Relaxed structures: R-3m RbLuO2(10-14) on Cmcm Ta3N5(001)

3 cells of RbLuO2(10-14) on 4 of Ta3N5(001), with [20-2-1] along [100]; the film is strained by +2.9% and +1.4% in the plane and −1.1% along its normal. The learned potential PET-MAD placed the film on the substrate, for up to three pairs of terminations. DFT then relaxed up to 6 Å on each side of the interface, with the rest of the substrate held and the rest of the film rigid, and the same atoms of each slab alone.

The interface (24 Lu, 100 N, 48 O, 24 Rb and 60 Ta atoms), relaxed in r2SCAN+rVV10:
256
Lattice="-7.7481 0 0 0 -10.2404 0 0 0 57.6" pbc="T T F"
N -5.814 -8.221 6.604
N -1.94 -8.221 6.604
N -3.877 -3.101 6.604
N -0.003 -3.101 6.604
Ta -3.877 -8.779 6.869
Ta -0.003 -8.779 6.869
Ta -5.814 -3.659 6.869
Ta -1.94 -3.659 6.869
N -5.813 -5.424 7.326
N -1.939 -5.424 7.326
N -3.876 -0.303 7.326
N -0.002 -0.303 7.326
Ta -5.812 -7 8.429
Ta -1.938 -7 8.429
Ta -3.875 -1.879 8.429
Ta -0.001 -1.879 8.429
N -3.875 -7.733 8.539
N -0.001 -7.733 8.539
N -5.812 -2.613 8.539
N -1.938 -2.613 8.539
N -5.809 -5.583 9.937
N -1.935 -5.583 9.937
N -7.746 -0.463 9.937
N -3.873 -0.463 9.937
N -5.812 -8.254 10.341
N -1.938 -8.254 10.341
N -3.875 -3.133 10.341
N -0.001 -3.133 10.341
Ta -7.745 -8.86 10.538
Ta -3.872 -8.86 10.538
Ta -5.809 -3.74 10.538
Ta -1.935 -3.74 10.538
Ta -5.811 -6.489 11.751
Ta -1.937 -6.489 11.751
Ta -3.874 -1.369 11.751
Ta 0 -1.369 11.751
N -3.874 -7.083 11.891
N 0 -7.083 11.891
N -5.811 -1.963 11.891
N -1.937 -1.963 11.891
N -3.874 -9.759 12.358
N 0 -9.759 12.358
N -5.811 -4.639 12.358
N -1.937 -4.639 12.358
Ta -3.874 -8.224 13.702
Ta 0 -8.224 13.702
N -5.811 -7.547 13.702
N -1.937 -7.547 13.702
Ta -5.811 -3.104 13.702
Ta -1.937 -3.104 13.702
N -3.874 -2.426 13.702
N 0 -2.426 13.702
N -3.874 -9.759 15.046
N 0 -9.759 15.046
N -5.811 -4.639 15.046
N -1.937 -4.639 15.046
N -3.874 -7.083 15.514
N 0 -7.083 15.514
N -5.811 -1.963 15.514
N -1.937 -1.963 15.514
Ta -5.811 -6.489 15.654
Ta -1.937 -6.489 15.654
Ta -3.874 -1.369 15.654
Ta 0 -1.369 15.654
Ta -3.874 -8.872 16.887
Ta 0 -8.872 16.887
Ta -5.811 -3.752 16.887
Ta -1.937 -3.752 16.887
N -5.811 -8.278 17.027
N -1.937 -8.278 17.027
N -3.874 -3.158 17.027
N 0 -3.158 17.027
N -5.811 -5.602 17.494
N -1.937 -5.602 17.494
N -3.874 -0.482 17.494
N 0 -0.482 17.494
N -3.874 -7.814 18.838
N 0 -7.814 18.838
Ta -5.811 -7.136 18.838
Ta -1.937 -7.136 18.838
N -5.811 -2.694 18.838
N -1.937 -2.694 18.838
Ta -3.874 -2.016 18.838
Ta 0 -2.016 18.838
N -5.811 -5.602 20.182
N -1.937 -5.602 20.182
N -3.874 -0.482 20.182
N 0 -0.482 20.182
N -5.811 -8.278 20.65
N -1.937 -8.278 20.65
N -3.874 -3.158 20.65
N 0 -3.158 20.65
Ta -3.874 -8.872 20.79
Ta 0 -8.872 20.79
Ta -5.811 -3.752 20.79
Ta -1.937 -3.752 20.79
Ta -5.811 -6.489 22.023
Ta -1.937 -6.489 22.023
Ta -3.874 -1.369 22.023
Ta 0 -1.369 22.023
N -3.874 -7.083 22.163
N 0 -7.083 22.163
N -5.811 -1.963 22.163
N -1.937 -1.963 22.163
N -3.874 -9.759 22.63
N 0 -9.759 22.63
N -5.811 -4.639 22.63
N -1.937 -4.639 22.63
Ta -3.874 -8.224 23.974
Ta 0 -8.224 23.974
N -5.811 -7.547 23.974
N -1.937 -7.547 23.974
Ta -5.811 -3.104 23.974
Ta -1.937 -3.104 23.974
N -3.874 -2.426 23.974
N 0 -2.426 23.974
N -3.874 -9.759 25.318
N 0 -9.759 25.318
N -5.811 -4.639 25.318
N -1.937 -4.639 25.318
N -3.874 -7.083 25.786
N 0 -7.083 25.786
N -5.811 -1.963 25.786
N -1.937 -1.963 25.786
Ta -5.811 -6.489 25.926
Ta -1.937 -6.489 25.926
Ta -3.874 -1.369 25.926
Ta 0 -1.369 25.926
Ta -0.01 -8.914 27.138
Ta -3.902 -8.777 27.056
N -5.856 -8.299 27.222
N -1.939 -8.283 27.203
Ta -5.805 -3.761 27.19
Ta -1.898 -3.704 27.151
N -7.72 -3.159 27.291
N -3.842 -3.059 27.335
N -1.985 -5.575 27.74
N -5.812 -5.614 27.785
N -0.001 -0.517 27.803
N -3.926 -0.329 28.025
N -3.921 -7.592 28.841
N -0.073 -7.845 29.006
Ta -2.015 -7.091 29.006
Ta -5.858 -7.228 29.163
N -5.796 -2.924 29.213
N -1.808 -2.874 29.226
Ta -7.676 -2.042 29.329
Ta -3.817 -2.385 29.43
Ta -4.024 -9.641 29.855
N -2.271 -8.868 30.429
N -5.714 -8.826 30.443
N -1.549 -5.957 30.538
Ta -0.329 -9.023 30.604
N -7.727 -0.618 30.641
N -6.062 -6.036 30.757
N -3.779 -3.891 30.812
N -3.903 -1.052 30.79
Ta -5.787 -4.209 30.963
Ta -1.698 -4.176 30.952
N -7.593 -3.33 31.035
Rb -3.516 -6.667 32.312
O -0.372 -8.26 32.423
Lu -6.856 -6.592 32.945
O -1.533 -4.252 32.897
O -5.91 -4.461 32.989
Rb -3.282 -9.802 33.054
Rb -3.639 -2.612 33.226
Lu -7.55 -2.808 33.311
Lu -7.089 -9.958 33.376
O -0.952 -1.074 33.474
O -5.612 -8.127 33.558
O -5.901 -1.382 33.62
O -7.11 -6.35 35.141
O -7.131 -9.743 35.512
Rb -1.886 -8.084 35.533
Rb -1.98 -4.737 35.521
O -7.225 -3.083 35.498
Lu -5.653 -8.092 35.695
Lu -5.745 -4.68 35.738
Lu -5.742 -1.3 35.767
Rb -1.941 -1.301 35.817
O -4.255 -9.832 35.972
O -4.274 -6.357 35.974
O -4.327 -3.006 35.981
O -5.674 -8.121 37.938
O -5.674 -4.707 37.938
O -5.674 -1.294 37.938
Lu -4.187 -9.799 38.175
Rb -0.31 -9.791 38.179
Lu -4.187 -6.385 38.175
Rb -0.31 -6.378 38.179
Lu -4.187 -2.972 38.175
Rb -0.31 -2.964 38.179
O -2.697 -8.054 38.416
O -2.697 -4.641 38.416
O -2.697 -1.227 38.416
O -4.124 -9.827 40.407
O -4.124 -6.414 40.407
O -4.124 -3 40.407
Rb -6.508 -8.084 40.648
Lu -2.637 -8.092 40.644
Rb -6.508 -4.671 40.648
Lu -2.637 -4.679 40.644
Rb -6.508 -1.257 40.648
Lu -2.637 -1.265 40.644
O -1.147 -9.761 40.885
O -1.147 -6.348 40.885
O -1.147 -2.934 40.885
O -2.574 -8.121 42.876
O -2.574 -4.707 42.876
O -2.574 -1.294 42.876
Rb -4.958 -9.791 43.117
Lu -1.087 -9.799 43.113
Rb -4.958 -6.378 43.117
Lu -1.087 -6.385 43.113
Rb -4.958 -2.964 43.117
Lu -1.087 -2.972 43.113
O -7.345 -8.054 43.354
O -7.345 -4.641 43.354
O -7.345 -1.227 43.354
O -1.023 -9.827 45.345
O -1.023 -6.414 45.345
O -1.023 -3 45.345
Lu -7.284 -8.092 45.582
Rb -3.407 -8.084 45.586
Lu -7.284 -4.679 45.582
Rb -3.407 -4.671 45.586
Lu -7.284 -1.265 45.582
Rb -3.407 -1.257 45.586
O -5.795 -9.761 45.823
O -5.795 -6.348 45.823
O -5.795 -2.934 45.823
O -7.201 -8.073 47.844
O -7.201 -4.66 47.844
O -7.201 -1.246 47.844
Lu -5.747 -9.78 48.087
Rb -1.737 -9.783 48.09
Lu -5.747 -6.366 48.087
Rb -1.737 -6.369 48.09
Lu -5.747 -2.953 48.087
Rb -1.737 -2.956 48.09
O -4.237 -8.071 48.254
O -4.237 -4.657 48.254
O -4.237 -1.244 48.254
O -5.589 -9.779 50.297
O -5.589 -6.365 50.297
O -5.589 -2.952 50.297
Lu -4.026 -8.067 50.371
Lu -4.026 -4.654 50.371
Lu -4.026 -1.24 50.371
O -2.686 -9.777 50.636
O -2.686 -6.363 50.636
O -2.686 -2.95 50.636
Rb -0.166 -8.078 50.921
Rb -0.166 -4.664 50.921
Rb -0.166 -1.251 50.921

The strained slab of R-3m RbLuO2(10-14) alone (24 Lu, 48 O and 24 Rb atoms), relaxed in r2SCAN+rVV10:
96
Lattice="-7.7481 0 0 0 -10.2404 0 0 0 32" pbc="T T F"
Rb -3.515 -6.411 7.049
Rb -3.517 -2.998 7.049
Rb -3.508 -9.825 7.051
O -0.937 -8.115 7.293
O -0.938 -4.701 7.293
O -0.937 -1.287 7.293
Lu -7.352 -9.821 7.557
O -5.832 -8.115 7.623
Lu -7.354 -6.407 7.558
O -5.832 -4.701 7.623
Lu -7.354 -2.994 7.558
O -5.832 -1.288 7.623
O -7.155 -9.821 9.643
O -7.155 -6.408 9.643
O -7.156 -2.994 9.644
Lu -5.662 -8.114 9.832
Rb -1.914 -8.112 9.821
Lu -5.662 -4.7 9.832
Rb -1.915 -4.698 9.821
Lu -5.662 -1.287 9.832
Rb -1.914 -1.285 9.821
O -4.232 -9.82 10.059
O -4.232 -6.406 10.059
O -4.232 -2.993 10.059
O -5.619 -8.129 12.058
O -5.619 -4.716 12.058
O -5.619 -1.302 12.058
Lu -4.132 -9.807 12.296
Rb -0.256 -9.8 12.3
Lu -4.132 -6.394 12.296
Rb -0.256 -6.386 12.3
Lu -4.132 -2.98 12.296
Rb -0.256 -2.972 12.3
O -2.643 -8.063 12.537
O -2.643 -4.649 12.537
O -2.643 -1.236 12.537
O -4.069 -9.836 14.527
O -4.069 -6.422 14.527
O -4.069 -3.009 14.527
Rb -6.453 -8.093 14.769
Lu -2.582 -8.101 14.765
Rb -6.453 -4.679 14.769
Lu -2.582 -4.687 14.765
Rb -6.453 -1.266 14.769
Lu -2.582 -1.274 14.765
O -1.093 -9.77 15.006
O -1.093 -6.356 15.006
O -1.093 -2.943 15.006
O -2.519 -8.129 16.996
O -2.519 -4.716 16.996
O -2.519 -1.302 16.996
Rb -4.903 -9.8 17.238
Lu -1.032 -9.807 17.234
Rb -4.903 -6.386 17.238
Lu -1.032 -6.394 17.234
Rb -4.903 -2.972 17.238
Lu -1.032 -2.98 17.234
O -7.291 -8.063 17.475
O -7.291 -4.649 17.475
O -7.291 -1.236 17.475
O -0.969 -9.836 19.465
O -0.969 -6.422 19.465
O -0.969 -3.009 19.465
Lu -7.23 -8.101 19.703
Rb -3.353 -8.093 19.707
Lu -7.23 -4.687 19.703
Rb -3.353 -4.679 19.707
Lu -7.23 -1.274 19.703
Rb -3.353 -1.266 19.707
O -5.74 -9.77 19.944
O -5.74 -6.356 19.944
O -5.74 -2.943 19.944
O -7.146 -8.082 21.965
O -7.146 -4.668 21.965
O -7.146 -1.255 21.965
Lu -5.693 -9.788 22.208
Rb -1.682 -9.791 22.21
Lu -5.693 -6.375 22.208
Rb -1.682 -6.378 22.21
Lu -5.693 -2.961 22.208
Rb -1.682 -2.964 22.21
O -4.182 -8.079 22.375
O -4.182 -4.666 22.375
O -4.182 -1.252 22.375
O -5.535 -9.787 24.418
O -5.535 -6.374 24.418
O -5.535 -2.96 24.418
Lu -3.972 -8.075 24.492
Lu -3.972 -4.662 24.492
Lu -3.972 -1.248 24.492
O -2.631 -9.785 24.757
O -2.631 -6.372 24.757
O -2.631 -2.958 24.757
Rb -0.111 -8.086 25.041
Rb -0.111 -4.673 25.041
Rb -0.111 -1.259 25.041
